Relaxed structures: amorphous SiO2/HfO2 with an oxide layer of 75% Dy and 25% Ho

Each slab has the added oxide between SiO2 below and HfO2 above. Learned potentials melted, quenched and relaxed it. DFT then relaxed only its middle, for up to 12 steps.

A slab (Dy6Hf24Ho2O108Si24), relaxed in r2SCAN:
164
Lattice="10.5 0 0 0 10.5 0 0 0 29" pbc="T T F"
O 5.556 5.339 5.39
O 2.915 6.08 5.417
O 3.831 10.454 5.429
O 4.749 7.971 5.51
O 6.627 9.704 5.533
O 1.243 9.675 5.664
O 7.293 3.114 5.942
Si 4.431 6.442 5.895
O 9.223 9.119 5.932
O 0.517 7.113 6.049
Si 5.069 9.499 5.969
O 1.045 4.351 6.051
Si 2.395 0.167 6.227
O 1.891 1.73 6.282
Si 1.555 5.878 6.306
O 9.864 2.401 6.353
Si 6.113 4.17 6.388
Si 0.204 8.68 6.44
Si 7.862 9.688 6.61
Si 0.844 2.901 6.787
Si 8.362 2.306 6.919
O 4.822 3.277 6.861
O 8.015 0.734 7.098
O 4.457 6.346 7.509
O 5.171 9.845 7.568
O 6.718 4.893 7.727
O 2.683 10.059 7.714
O 7.599 8.615 7.825
O 1.917 5.953 7.887
O 0.293 8.938 8.047
Si 4.509 2.993 8.44
O 8.348 3.036 8.39
O 0.941 3.118 8.4
Si 4.021 10.445 8.55
O 3.85 1.557 8.639
Si 3.371 5.82 8.572
Si 7.117 3.914 8.971
O 3.652 4.265 8.989
O 5.9 2.839 9.208
O 0.757 0.712 9.388
Si 0.144 9.726 9.435
Si 7.838 8.731 9.458
O 9.058 9.772 9.717
Si 0.88 2.28 9.767
O 3.436 6.813 9.836
O 3.979 9.865 10.034
O 6.494 9.357 10.067
O 7.249 4.625 10.375
O 8.163 7.426 10.404
O 10.039 2.749 10.552
O 0.908 8.91 10.623
O 2.116 2.591 10.776
Si 5.219 9.501 11.002
O 7.753 1.41 11.143
Si 3.7 6.973 11.405
Si 9.21 1.914 11.632
O 4.768 8.147 11.755
O 5.478 0.195 12.05
O 10.095 0.596 12.045
Si 8.457 7.223 12.026
Si 0.906 8.111 12.005
O 4.232 5.631 12.062
O 10.139 7.125 12.166
O 2.284 7.288 12.165
Ho 6.231 4.675 12.308
Si 6.723 1.17 12.378
Si 2.354 2.554 12.391
O 8.122 5.774 12.704
O 2.087 0.988 12.826
O 6.259 2.597 12.935
O 7.826 8.383 12.914
O 9.038 2.825 12.969
O 3.739 3.011 13.025
O 1.345 3.623 13.143
Si 0.683 0.307 13.202
O 0.838 9.152 13.32
O 7.561 0.558 13.624
Dy 10.044 4.811 13.669
Dy 3.116 5.014 13.97
O 5.292 4.759 14.367
O 1.054 6.083 14.533
O 0.166 0.909 14.588
Hf 8.708 1.858 14.807
Dy 5.267 2.738 14.937
Dy 7.273 9.185 14.874
O 9.899 3.478 15.461
Dy 0.509 7.912 15.493
O 5.508 10.479 15.58
O 3.198 3.613 15.781
O 8.738 7.677 15.828
O 8.592 0.105 15.853
Dy 1.37 2.26 15.941
O 7.349 2.804 15.86
O 2.683 0.566 16.043
O 2.336 7.781 16.547
Hf 4.253 0.134 17.004
O 10.213 1.691 17.505
O 4.902 2.107 17.47
Ho 8.652 3.743 17.508
O 7.449 5.584 17.512
O 4.776 5.54 17.606
O 10.037 5.686 17.591
O 10.26 8.883 17.615
O 4.62 8.73 17.727
Hf 8.896 0.05 17.78
Hf 3.646 3.813 17.756
Hf 8.613 7.192 17.818
O 7.476 9.102 17.948
Hf 3.388 7.046 17.979
O 2.091 2.636 18.099
O 2.292 5.235 18.193
O 7.638 1.406 18.421
O 1.974 0.11 19.119
Hf 6.17 5.47 19.144
Hf 0.768 1.768 19.236
Hf 6.02 2.083 19.244
Hf 0.637 5.598 19.224
O 7.207 3.759 19.294
Hf 5.948 8.773 19.255
Hf 0.863 9.007 19.296
O 1.983 7.376 19.396
O 7.231 7.161 19.459
O 5.136 0.195 19.554
O 4.631 3.713 19.649
O 10.272 3.706 19.594
O 9.905 0.127 19.709
O 4.706 7.151 19.733
O 9.91 7.239 19.698
O 0.638 1.948 21.356
O 5.888 1.948 21.354
O 0.64 5.448 21.358
O 5.889 5.449 21.356
O 0.642 8.943 21.361
O 5.89 8.945 21.357
O 8.611 1.947 21.548
O 3.362 1.956 21.55
O 3.36 5.458 21.552
O 8.612 5.451 21.552
O 8.614 8.947 21.551
O 3.362 8.953 21.552
Hf 4.477 0.204 21.838
Hf 9.728 0.198 21.839
Hf 4.477 3.706 21.838
Hf 9.727 3.699 21.839
Hf 4.479 7.205 21.84
Hf 9.731 7.199 21.843
Hf 7.139 1.947 22.939
Hf 1.891 1.954 22.94
Hf 7.142 5.448 22.941
Hf 1.891 5.454 22.944
Hf 7.143 8.947 22.941
Hf 1.894 8.952 22.945
O 0.596 0.204 23.314
O 5.844 0.202 23.313
O 0.595 3.704 23.314
O 5.845 3.702 23.312
O 0.6 7.199 23.319
O 5.85 7.199 23.314
O 3.038 0.205 23.363
O 8.287 0.198 23.363
O 3.038 3.705 23.364
O 8.287 3.696 23.362
O 3.043 7.206 23.371
O 8.292 7.199 23.369

A slab (Dy6Hf24Ho2O108Si24), relaxed in r2SCAN:
164
Lattice="10.5 0 0 0 10.5 0 0 0 29" pbc="T T F"
O 7.792 6.409 5.162
O 9.318 0.576 5.276
O 6.5 4.325 5.315
O 5.131 6.697 5.27
O 0.735 9.336 5.299
O 4.4 3.028 5.352
O 9.634 3.344 5.446
O 1.735 3.892 5.537
O 7.236 1.981 5.601
O 2.828 7.731 5.559
Si 6.416 5.857 5.737
O 10.344 5.91 5.653
Si 8.843 1.992 5.936
Si 5.953 2.95 5.917
O 9.013 8.357 5.915
Si 9.833 9.723 6.012
Si 0.259 4.372 6.056
Si 9.035 6.769 6.117
Si 2.049 9.017 6.157
Si 3.193 3.701 6.265
O 2.794 10.474 6.264
Si 3.943 6.858 6.372
O 3.531 5.275 6.746
O 3.059 2.506 7.387
O 6.294 5.914 7.366
O 9.304 1.963 7.505
O 5.747 2.725 7.506
Si 2.815 0.906 7.617
O 4.352 7.884 7.609
O 1.593 8.544 7.639
O 9.842 10.011 7.612
O 0.318 4.396 7.684
O 8.743 6.346 7.69
Si 10.226 0.905 8.339
O 1.346 0.961 8.308
O 3.918 0.04 8.502
Si 7.461 5.685 8.468
O 7.516 4.09 8.785
O 1.558 6.401 8.876
Si 4.12 8.932 8.863
Si 6.359 2.908 8.986
Si 1.036 4.898 9.097
Si 1.491 7.963 9.123
O 7.056 1.584 9.614
O 2.481 4.198 9.605
O 9.655 1.088 9.848
O 4.518 6.003 9.822
O 2.858 8.51 9.809
O 5.428 8.552 9.768
O 5.106 3.445 9.873
O 7.108 6.4 9.891
O 0.183 8.427 9.904
O 10.396 4.889 10.191
Si 3.937 4.543 10.284
O 8.234 9.559 10.329
Si 5.625 7.055 10.352
Si 8.181 0.697 10.473
Si 9.565 8.772 11.012
Ho 8.777 5.332 11.423
O 8.94 7.429 11.713
O 3.862 4.505 11.902
O 7.82 0.988 12.037
O 5.613 7.069 11.951
O 9.346 3.253 12.114
O 1.306 1.8 12.296
O 9.989 9.656 12.263
O 7.223 4.577 12.818
Si 0.121 2.652 12.928
Dy 3.092 2.785 12.975
O 5.477 2.45 13.236
Hf 7.563 2.644 13.196
O 5.677 9.465 13.212
Si 5.462 7.899 13.388
Dy 8.271 9.069 13.436
O 0.961 3.936 13.606
Dy 5.354 5.076 13.807
O 4.211 7.131 14.065
O 6.804 7.302 14.119
O 9.826 2.146 14.311
Dy 5.656 0.636 14.662
O 3.559 4.137 14.876
O 3.336 1.591 14.967
O 9.413 7.992 14.99
O 7.322 2.183 15.102
O 7.647 10.199 15.152
Hf 0.08 3.995 15.468
O 1.603 8.404 15.63
Si 3.26 2.932 15.935
O 8.911 5.003 15.888
Dy 3.016 6.646 15.904
O 5.675 5.489 16.03
Si 0.016 8.579 16.021
O 4.493 9.953 16.034
Dy 7.7 6.872 16.091
O 10.446 10.246 16.127
Hf 8.773 1.05 16.154
Ho 2.308 10.465 16.206
O 1.212 5.406 16.297
O 1.743 2.907 16.503
O 9.779 2.791 16.952
O 4.212 2.827 17.25
O 10.188 7.876 17.435
O 3.584 7.95 17.606
O 6.592 8.313 17.564
O 6.858 3.198 17.707
Hf 5.407 4.61 17.832
O 3.384 5.306 17.77
O 7.975 0.76 17.908
Hf 4.93 9.472 17.914
Hf 8.663 4.134 17.962
O 7.425 5.772 18.099
O 3.02 0.264 18.159
Hf 1.547 4.462 18.232
O 10.181 5.272 18.605
O 5.389 0.575 19.097
Hf 6.991 1.853 19.245
Hf 3.657 1.806 19.263
Hf 3.444 6.918 19.342
Hf 0.104 7.225 19.308
Hf 6.868 7.295 19.306
O 5.267 5.915 19.374
O 2.04 3.01 19.505
O 1.77 5.851 19.625
O 5.218 3.105 19.702
O 8.541 3.151 19.72
O 1.742 8.314 19.74
O 8.729 7.998 19.767
O 5.123 8.404 19.763
O 3.479 1.866 21.413
O 6.98 1.867 21.415
O 10.481 1.865 21.413
O 3.482 7.118 21.405
O 6.983 7.118 21.407
O 10.481 7.117 21.405
O 3.478 4.392 21.6
O 6.98 4.394 21.603
O 10.482 4.392 21.603
O 3.486 9.645 21.602
O 6.984 9.647 21.599
O 10.481 9.644 21.603
Hf 1.729 3.275 21.895
Hf 5.229 3.278 21.892
Hf 8.73 3.277 21.894
Hf 1.734 8.529 21.886
Hf 5.234 8.529 21.886
Hf 8.732 8.529 21.889
Hf 3.484 0.613 22.996
Hf 6.983 0.613 22.996
Hf 10.482 0.612 22.997
Hf 3.48 5.865 22.988
Hf 6.981 5.866 22.99
Hf 10.482 5.865 22.99
O 1.729 1.906 23.371
O 5.227 1.91 23.369
O 8.733 1.908 23.369
O 1.732 4.716 23.42
O 5.229 4.72 23.415
O 8.73 4.718 23.418
O 1.73 7.158 23.358
O 5.231 7.161 23.36
O 8.734 7.159 23.362
O 1.734 9.963 23.416
O 5.236 9.966 23.418
O 8.73 9.964 23.421

A slab (Dy6Hf24Ho2O108Si24), relaxed in r2SCAN:
164
Lattice="10.5 0 0 0 10.5 0 0 0 29" pbc="T T F"
O 3.676 7.601 5.218
O 5.307 5.463 5.433
O 3.082 10.198 5.351
O 2.122 2.226 5.514
O 2.661 4.949 5.508
O 0.123 4.007 5.71
O 5.762 9.239 5.724
Si 3.829 6.07 5.815
O 0.396 0.261 5.942
Si 4.127 9.036 5.897
O 7.866 4.524 5.967
O 7.292 7.121 5.958
O 8.358 9.813 6.021
Si 1.979 0.696 6.09
O 8.884 2.026 6.067
Si 1.704 3.715 6.071
Si 6.698 5.622 6.314
Si 9.169 3.607 6.392
Si 7.172 8.71 6.391
Si 9.377 0.523 6.52
O 3.804 6.419 7.398
O 4.008 9.13 7.513
O 2.336 0.606 7.685
O 1.901 3.538 7.674
O 6.119 5.39 7.866
O 9.402 3.874 7.977
O 7.287 8.563 8.024
O 9.405 0.626 8.147
O 8.967 6.445 8.261
Si 3.455 10.267 8.509
Si 4.685 5.792 8.589
Si 9.754 5.168 8.882
O 0.86 5.498 8.934
Si 8.414 7.812 8.935
O 4.608 0.813 9.032
Si 2.024 4.331 9.064
O 3.55 4.816 9.222
O 9.68 8.783 9.207
Si 9.731 10.375 9.506
O 6.616 2.532 9.562
O 5.034 6.791 9.795
O 2.827 9.56 9.822
O 0.667 0.433 9.886
Si 5.332 1.762 10.152
O 1.66 3.395 10.366
O 9.323 4.874 10.421
O 7.799 7.498 10.396
O 4.099 2.732 10.507
O 8.777 0.273 10.774
Si 1.75 10.211 10.84
Dy 7.872 2.229 11.23
Si 2.73 2.539 11.278
Si 4.576 6.769 11.353
O 2.387 0.999 11.607
O 5.919 1.304 11.638
O 3.203 7.455 11.701
O 4.559 5.208 11.841
O 0.959 9.215 11.813
Si 7.367 7.226 11.923
Si 9.273 5.094 12.039
O 5.805 7.479 12.163
O 7.765 5.683 12.329
O 9.273 3.59 12.605
O 2.943 3.195 12.739
O 10.296 6.071 12.836
Ho 9.13 10.045 12.854
Dy 1.603 7.386 13.016
O 8.219 8.113 12.957
Si 3.907 4.446 13.096
O 7.985 1.374 13.447
O 2.812 5.449 13.805
O 0.134 0.835 14.018
O 5.154 3.956 14.036
O 0.142 8.76 14.082
Dy 6.142 1.958 14.477
Ho 9.52 2.699 14.566
O 2.411 9.875 14.659
Si 0.831 10.075 14.712
Dy 9.22 7.194 14.848
O 8.48 9.353 15.286
O 7.562 3.486 15.493
O 0.962 6.824 15.636
O 4.679 9.19 15.646
O 3.857 1.302 15.712
O 0.79 3.569 15.797
Hf 2.227 5.252 15.753
Si 3.513 10.245 15.808
Dy 5.773 5.177 15.9
O 3.908 6.556 15.993
O 7.338 6.794 15.984
O 8.864 1.345 16.319
O 0.353 10.065 16.298
O 3.821 4.013 16.386
Si 9.186 10.273 16.365
O 6.129 1.66 16.705
Hf 4.346 7.981 17.274
Hf 4.37 2.433 17.376
O 2.926 9.799 17.354
Hf 7.783 2.719 17.564
O 9.459 6.951 17.599
O 1.769 4.981 17.742
Hf 0.719 3.207 17.82
O 6.067 3.892 17.835
O 9.316 4.16 17.767
Hf 7.563 7.712 17.77
Dy 0.792 8.087 17.823
O 8.965 9.535 17.808
O 6.055 9.13 17.884
O 5.672 6.568 17.976
O 2.328 1.948 18.155
O 2.826 7.358 18.475
O 10.058 1.774 18.624
O 7.522 1.283 19.025
O 4.526 1.346 19.142
Hf 2.695 0.247 19.28
Hf 9.451 5.529 19.303
Hf 6.076 5.188 19.422
O 7.689 6.582 19.438
Hf 6.007 10.445 19.383
Hf 9.303 0.219 19.466
Hf 2.3 5.7 19.491
O 0.559 6.781 19.632
O 0.787 9.792 19.572
O 0.699 4.175 19.837
O 4.134 4.602 19.817
O 7.738 4.097 19.893
O 4.164 9.447 19.881
O 7.709 9.391 19.971
O 2.447 0.134 21.522
O 5.948 0.137 21.516
O 9.438 0.136 21.518
O 2.449 5.385 21.526
O 5.952 5.388 21.528
O 9.441 5.386 21.53
O 2.452 2.857 21.715
O 5.949 2.859 21.72
O 9.447 2.86 21.718
O 2.451 8.107 21.718
O 5.953 8.106 21.721
O 9.45 8.106 21.718
Hf 0.7 3.973 22.007
Hf 4.201 3.973 22.009
Hf 7.698 3.976 22.012
Hf 0.699 9.221 22.003
Hf 4.203 9.22 22.002
Hf 7.7 9.222 22.002
Hf 2.45 1.384 23.105
Hf 5.948 1.382 23.105
Hf 9.446 1.385 23.104
Hf 2.451 6.636 23.11
Hf 5.952 6.635 23.114
Hf 9.449 6.637 23.114
O 0.692 0.089 23.474
O 4.202 0.086 23.475
O 7.695 0.089 23.476
O 0.701 2.529 23.527
O 4.197 2.529 23.534
O 7.698 2.531 23.534
O 0.701 5.339 23.481
O 4.2 5.339 23.483
O 7.697 5.339 23.492
O 0.701 7.782 23.532
O 4.201 7.781 23.532
O 7.703 7.784 23.536

A slab (Dy6Hf24Ho2O108Si24), relaxed in r2SCAN:
164
Lattice="10.5 0 0 0 10.5 0 0 0 29" pbc="T T F"
O 2.317 4.683 5.044
O 4.77 3.497 5.237
O 10.159 4.002 5.206
O 4.715 6.122 5.314
O 7.372 3.883 5.596
Si 3.841 4.795 5.636
O 1.594 2.268 5.817
Si 1.159 3.825 5.832
O 6.919 7.622 5.848
O 6.469 1.469 6.069
Si 6.066 3.047 6.12
O 2.811 0.039 6.19
Si 8.874 3.632 6.158
O 8.157 9.908 6.191
Si 5.41 7.195 6.324
O 4.389 8.449 6.392
O 8.982 2.022 6.451
O 9.612 7.793 6.604
Si 7.846 0.887 6.747
Si 8.081 8.376 6.732
Si 2.26 1.358 6.966
Si 3.17 9.232 7.083
O 3.602 4.779 7.235
O 1.856 8.238 7.25
O 1.033 4.197 7.419
O 8.996 4.578 7.48
O 5.712 3.369 7.692
Si 0.318 7.854 7.725
O 3.384 2.216 7.779
O 5.585 6.609 7.839
O 1.217 0.791 8.069
Si 4.162 3.597 8.178
O 7.768 0.681 8.332
Si 10.361 4.846 8.333
O 7.567 8.204 8.291
O 0.245 6.421 8.499
O 3.718 9.927 8.46
O 10.392 9.069 8.702
Si 6.285 7.551 9.033
Si 0.824 10.268 9.272
O 5.451 8.793 9.643
O 0.055 4.118 9.705
Si 7.598 1.288 9.848
O 4.151 3.546 9.786
O 8.566 2.551 10.113
Si 4.168 9.736 10.054
O 1.83 9.277 10.237
O 6.158 1.847 10.28
O 6.688 6.644 10.289
O 0.063 0.67 10.374
O 3.908 0.817 10.392
Si 4.63 2.238 10.652
Si 9.436 3.713 10.761
O 8.067 0.144 10.921
O 8.537 5.053 11.024
Si 9.57 0.031 11.512
Si 7.095 5.704 11.53
Si 1.143 8.486 11.575
O 4.083 9.162 11.623
O 10.068 8.982 11.687
O 1.069 6.932 11.836
O 5.961 4.697 11.995
O 10.274 3.57 12.094
O 4.226 2.62 12.16
O 1.857 9.341 12.854
O 9.836 0.667 12.958
Dy 9.859 5.889 12.967
O 7.615 6.342 12.957
Si 3.529 9.484 13.117
O 3.836 0.515 13.65
Si 3.902 2.156 13.664
Dy 0.3 2.448 13.821
Ho 5.906 5.012 14.131
O 2.464 2.717 14.248
O 3.89 8.42 14.243
O 9.933 7.482 14.385
O 9.58 4.075 14.519
Dy 0.202 9.476 14.491
O 4.923 3.012 14.625
O 0.09 1.084 15.546
O 4.556 5.659 15.747
O 7.267 5.393 15.806
O 8.825 9.694 15.841
Ho 3.25 3.947 16.076
Dy 8.647 7.385 16.107
Dy 3.103 7.476 16.066
O 8.211 1.933 16.177
O 1.888 5.621 16.204
Si 9.214 0.687 16.349
Hf 8.661 3.964 16.283
O 1.372 8.975 16.257
O 9.718 5.61 16.657
Dy 5.887 5.653 17.732
O 4.655 3.587 17.78
O 4.609 7.722 17.781
O 9.865 0.514 17.892
O 9.93 3.537 17.911
Hf 0.743 5.647 17.934
O 9.964 7.625 17.926
O 7.293 3.799 18.048
O 7.273 7.547 17.991
O 4.765 0.371 18.078
O 1.997 3.74 18.054
O 7.225 0.334 18.214
O 1.935 0.47 18.219
O 2.002 7.344 18.189
Hf 0.848 9.125 18.26
Hf 5.982 2.076 18.471
Hf 5.947 9.177 18.528
Hf 0.741 2.1 18.582
O 4.541 5.628 19.503
Hf 3.403 0.375 19.637
Hf 3.41 3.923 19.61
Hf 8.622 3.948 19.641
O 9.838 5.611 19.555
Hf 3.415 7.331 19.641
Hf 8.664 7.36 19.586
Hf 8.642 0.351 19.678
O 9.822 9.214 19.781
O 4.576 2.156 19.903
O 9.817 2.08 19.981
O 2.065 9.13 20.014
O 4.581 9.107 19.971
O 2.063 2.169 20.122
O 7.262 2.157 20.077
O 2.082 5.571 20.058
O 7.373 5.647 20.052
O 7.283 9.088 20.107
O 3.206 0.378 21.742
O 8.458 0.371 21.75
O 3.204 3.879 21.746
O 8.455 3.876 21.75
O 3.2 7.386 21.744
O 8.452 7.375 21.748
O 0.681 0.378 21.937
O 5.932 0.377 21.943
O 0.679 3.879 21.938
O 5.932 3.878 21.943
O 0.676 7.38 21.938
O 5.927 7.378 21.94
Hf 1.797 2.128 22.227
Hf 7.047 2.127 22.236
Hf 1.793 5.631 22.229
Hf 7.044 5.629 22.234
Hf 1.796 9.129 22.226
Hf 7.045 9.127 22.233
Hf 4.46 0.376 23.328
Hf 9.714 0.374 23.329
Hf 4.46 3.877 23.33
Hf 9.712 3.876 23.331
Hf 4.457 7.379 23.328
Hf 9.71 7.377 23.33
O 3.168 2.13 23.699
O 8.421 2.129 23.705
O 3.164 5.633 23.699
O 8.418 5.629 23.704
O 3.167 9.134 23.7
O 8.418 9.126 23.706
O 0.361 2.126 23.751
O 5.608 2.127 23.756
O 0.358 5.628 23.753
O 5.605 5.628 23.756
O 0.36 9.128 23.753
O 5.608 9.125 23.756

A slab (Dy6Hf24Ho2O108Si24), relaxed in r2SCAN:
164
Lattice="10.5 0 0 0 10.5 0 0 0 29" pbc="T T F"
O 1.498 8.148 5.058
O 4.139 8.991 5.188
O 9.318 9.075 5.16
O 6.758 9.815 5.427
O 3.448 6.298 5.478
Si 2.994 7.885 5.661
Si 0.307 8.926 5.849
O 0.81 10.486 5.952
Si 5.265 9.789 6.114
Si 8.231 9.89 6.086
O 5.073 0.924 6.288
O 8.931 0.849 6.478
O 4.364 3.748 6.519
O 0.397 2.699 6.73
Si 3.603 5.219 6.739
Si 0.012 1.104 6.841
Si 4.455 2.186 7.125
O 2.082 4.79 7.169
O 2.952 1.601 7.324
O 2.825 8.132 7.269
O 10.45 8.149 7.268
O 5.263 8.869 7.491
O 8.076 9.159 7.519
Si 1.056 3.74 7.839
O 4.382 6.175 7.846
O 8.307 6.559 7.938
Si 4.171 7.804 8.127
Si 9.045 8.014 8.097
O 0.596 0.721 8.339
O 5.297 2.321 8.524
O 6.665 4.502 8.639
O 10.365 4.466 8.646
Si 2.056 1.378 8.657
O 1.804 2.935 9.048
Si 7.615 5.689 9.128
Si 6.285 3.163 9.443
O 4.213 8.074 9.72
O 8.973 8.223 9.744
O 2.769 0.54 9.805
O 7.551 2.282 9.796
O 6.808 6.7 10.109
Si 10.04 4.334 10.229
O 8.638 5.131 10.278
O 9.935 2.823 10.704
O 5.552 3.745 10.759
Si 7.749 7.877 10.802
O 6.532 8.934 11.031
O 3.062 4.479 11.086
Si 4.941 8.571 11.104
Si 8.473 2.186 11.16
O 0.489 5.171 11.285
Si 3.179 0.588 11.371
O 8.683 0.658 11.489
O 4.293 9.957 11.578
O 3.779 2.034 11.705
Si 4.263 3.562 11.711
Si 1.919 4.953 12.105
O 8.352 7.391 12.223
O 1.92 0.24 12.313
O 7.851 3.161 12.277
O 4.644 7.424 12.264
O 2.102 6.576 12.489
Dy 6.811 5.044 12.977
O 4.738 4.209 13.1
Dy 10.266 6.729 13.125
O 0.188 8.94 13.159
Si 3.396 7.23 13.326
Dy 8.862 10.409 13.414
O 1.79 4.175 13.464
Si 1.576 9.694 13.517
O 2.85 8.699 13.719
O 8.927 4.815 13.934
O 6.806 0.367 14.142
O 9.564 1.93 14.095
O 4.507 1.897 14.464
Si 8.696 3.245 14.484
O 7.023 3.02 14.633
O 3.665 6.354 14.628
Si 6.075 1.682 14.8
O 6.717 6.152 14.823
O 1.554 10.463 14.926
Ho 3.389 3.851 15.04
O 0.079 6.847 15.256
O 8.955 10.19 15.63
Ho 3.66 0.304 15.849
O 5.219 8.954 15.807
Dy 0.134 1.271 16.05
Dy 8.532 5.93 16.013
O 9.101 3.468 16.078
Hf 6.997 9.808 16.128
O 5.898 1.108 16.334
O 2.265 2.191 16.276
Dy 5.144 6.763 16.313
O 4.911 4.501 16.587
O 2.163 4.865 16.674
Hf 1.344 6.631 16.787
O 7.951 7.942 16.785
O 3.058 7.59 17.353
O 10.18 5.331 17.674
O 7.343 5.144 17.839
O 0.057 10.368 17.846
O 3.725 10.362 17.94
O 0.17 2.489 17.976
O 7.324 2.473 18.02
Hf 1.979 3.427 18.117
O 7.449 10.123 18.055
Hf 5.646 3.586 18.215
Hf 8.957 3.577 18.242
Hf 9.168 8.882 18.204
O 3.822 2.77 18.346
O 0.458 7.665 18.308
O 5.455 7.324 18.711
Hf 3.789 8.65 18.98
Hf 0.193 0.929 19.532
Hf 7.305 0.951 19.533
Hf 6.936 6.259 19.499
O 8.688 7.334 19.496
Hf 3.805 1.07 19.598
O 1.588 4.841 19.598
Hf 10.445 6.114 19.563
O 1.938 1.913 19.711
O 5.608 1.959 19.772
O 9.018 2.058 19.765
O 5.677 4.693 19.885
O 8.955 4.742 19.956
O 2.263 9.662 19.972
O 5.224 9.845 19.972
O 9.08 9.973 19.986
O 0.224 0.613 21.615
O 3.709 0.605 21.61
O 7.229 0.607 21.614
O 0.226 5.862 21.61
O 3.726 5.858 21.613
O 7.207 5.861 21.615
O 0.22 3.339 21.812
O 3.719 3.329 21.796
O 7.214 3.335 21.802
O 0.224 8.585 21.802
O 3.723 8.581 21.804
O 7.226 8.585 21.812
Hf 8.967 4.45 22.095
Hf 1.972 4.452 22.093
Hf 5.464 4.454 22.097
Hf 1.973 9.703 22.095
Hf 5.472 9.696 22.094
Hf 8.976 9.704 22.101
Hf 0.22 1.866 23.199
Hf 3.716 1.865 23.191
Hf 7.217 1.868 23.193
Hf 0.224 7.118 23.193
Hf 3.721 7.115 23.197
Hf 7.221 7.114 23.199
O 1.968 0.574 23.571
O 5.467 0.574 23.557
O 8.974 0.576 23.572
O 1.974 3.017 23.622
O 5.464 3.015 23.622
O 8.963 3.015 23.621
O 1.974 5.825 23.565
O 5.467 5.822 23.575
O 8.969 5.825 23.561
O 1.971 8.267 23.623
O 5.471 8.264 23.624
O 8.976 8.265 23.624

A slab (Dy6Hf24Ho2O108Si24), relaxed in r2SCAN:
164
Lattice="10.5 0 0 0 10.5 0 0 0 29" pbc="T T F"
O 9.98 6.447 5.019
O 8.835 9.25 5.04
O 8.344 1.584 5.447
O 1.002 4.284 5.365
Si 9.176 7.733 5.658
O 4.013 0.08 5.821
O 3.7 4.014 5.783
O 8.813 4.104 5.761
O 7.734 7.048 5.85
O 5.351 8.254 5.814
O 2.123 1.965 5.886
Si 10.143 5.045 5.86
Si 8.335 0.041 5.969
O 6.27 3.27 6.031
Si 2.203 3.553 6.191
O 1.362 9.98 6.245
Si 7.845 2.907 6.282
O 6.756 10.362 6.308
O 5.545 5.747 6.401
Si 5.262 9.753 6.437
Si 2.582 0.539 6.473
Si 6.294 7.138 6.531
Si 5.084 4.227 6.599
O 10.095 8.07 6.954
O 9.394 0.018 7.224
Si 0.196 9.522 7.31
O 10.331 5.324 7.462
O 1.98 3.914 7.779
O 7.871 2.614 7.897
O 4.989 9.603 8.024
O 2.798 0.661 8.073
O 6.611 7.559 8.078
O 4.756 4.007 8.169
Si 0.583 4.335 8.509
O 10.26 2.956 8.681
O 0.914 9.46 8.759
Si 5.931 8.704 9.017
Si 8.755 2.708 9.219
Si 1.955 0.115 9.371
O 3.781 6.064 9.534
Si 4.711 4.735 9.591
O 7.139 9.597 9.654
O 0.996 4.775 9.963
O 6.173 5.246 10.092
O 8.385 1.411 10.182
O 8.422 3.946 10.172
O 1.084 1.098 10.288
O 5.048 8.164 10.255
O 3.163 10.171 10.418
Si 7.159 0.376 10.636
O 4.074 3.695 10.618
O 5.628 0.961 10.701
Si 3.81 7.194 10.681
Ho 1.923 3.057 10.872
O 2.381 7.843 10.918
Si 7.369 4.771 11.084
Si 4.232 0.391 11.45
O 8.24 6.102 11.509
O 10.052 8.206 11.65
O 3.44 1.657 12.046
O 7.652 0.111 12.162
O 4.133 6.542 12.164
Si 9.505 6.797 12.215
Hf 1.315 8.831 12.212
O 6.756 3.882 12.277
O 0.262 5.852 12.443
O 0.1 3.25 12.563
O 4.741 9.908 12.621
Dy 9.436 1.466 12.72
Dy 4.615 3.394 12.73
O 2.427 4.188 12.707
Si 0.923 4.555 13.163
O 0.69 0.123 13.254
O 6.277 6.558 13.441
Si 4.661 6.544 13.654
O 8.923 7.243 13.722
Ho 6.334 0.026 13.931
O 1.665 8.034 13.888
Si 7.47 7.061 14.343
O 5.029 1.769 14.377
O 4.34 5.097 14.354
O 8.208 1.216 14.555
O 0.894 4.896 14.738
O 4.277 7.607 14.841
Si 0.955 0.336 14.866
O 7.04 8.548 14.931
O 0.275 1.796 15.175
O 2.502 0.194 15.376
O 7.698 6.248 15.726
O 0.178 9.693 15.724
Hf 3.988 1.389 15.959
Dy 1.929 7.926 15.993
Hf 9.006 1.634 16.35
O 2.848 3.04 16.324
O 8.894 3.678 16.299
Hf 3.987 4.725 16.294
O 5.42 10.229 16.281
O 5.615 3.554 16.403
Dy 8.958 8.513 16.38
Dy 0.725 3.856 16.506
Hf 5.431 8.083 16.472
Hf 7.2 4.617 16.831
O 2.537 5.924 17.091
O 5.331 6.096 17.121
O 8.205 10.443 17.129
O 0.106 7.423 17.255
O 3.8 8.218 17.615
O 7.086 8.126 17.679
O 0.066 1.928 17.754
O 7.395 2.209 17.907
Hf 6.396 0.438 18
O 4.466 1.421 18
O 0.416 4.422 18.774
O 3.964 4.454 18.795
O 7.504 4.839 18.773
Hf 3.837 6.546 18.862
Dy 0.305 6.554 19.199
Hf 0.356 2.642 19.534
Hf 3.925 2.664 19.505
O 6.569 9.922 19.6
Hf 7.43 3.137 19.704
Hf 7.163 8.036 19.686
O 2.153 1.933 20.047
O 2.274 6.846 20.01
O 5.517 6.983 20.016
O 5.743 2.127 20.122
O 9.049 2.074 20.144
O 8.95 7.201 20.083
O 0.356 3.137 21.772
O 3.854 3.136 21.775
O 7.359 3.14 21.777
O 0.36 8.386 21.784
O 3.869 8.39 21.783
O 7.365 8.391 21.788
O 0.361 0.613 21.966
O 3.86 0.614 21.973
O 7.361 0.617 21.979
O 0.36 5.866 21.971
O 3.86 5.866 21.97
O 7.36 5.867 21.977
Hf 2.109 1.731 22.257
Hf 5.609 1.732 22.264
Hf 9.112 1.732 22.26
Hf 2.111 6.982 22.265
Hf 5.612 6.983 22.269
Hf 9.112 6.985 22.27
Hf 0.358 4.395 23.355
Hf 3.857 4.396 23.357
Hf 7.359 4.397 23.361
Hf 0.362 9.65 23.362
Hf 3.862 9.648 23.364
Hf 7.362 9.649 23.368
O 2.107 3.106 23.725
O 5.608 3.106 23.731
O 9.109 3.108 23.729
O 2.114 8.357 23.734
O 5.612 8.359 23.739
O 9.112 8.358 23.742
O 2.109 0.299 23.788
O 5.609 0.299 23.793
O 9.115 0.3 23.79
O 2.109 5.546 23.786
O 5.606 5.546 23.792
O 9.111 5.547 23.79
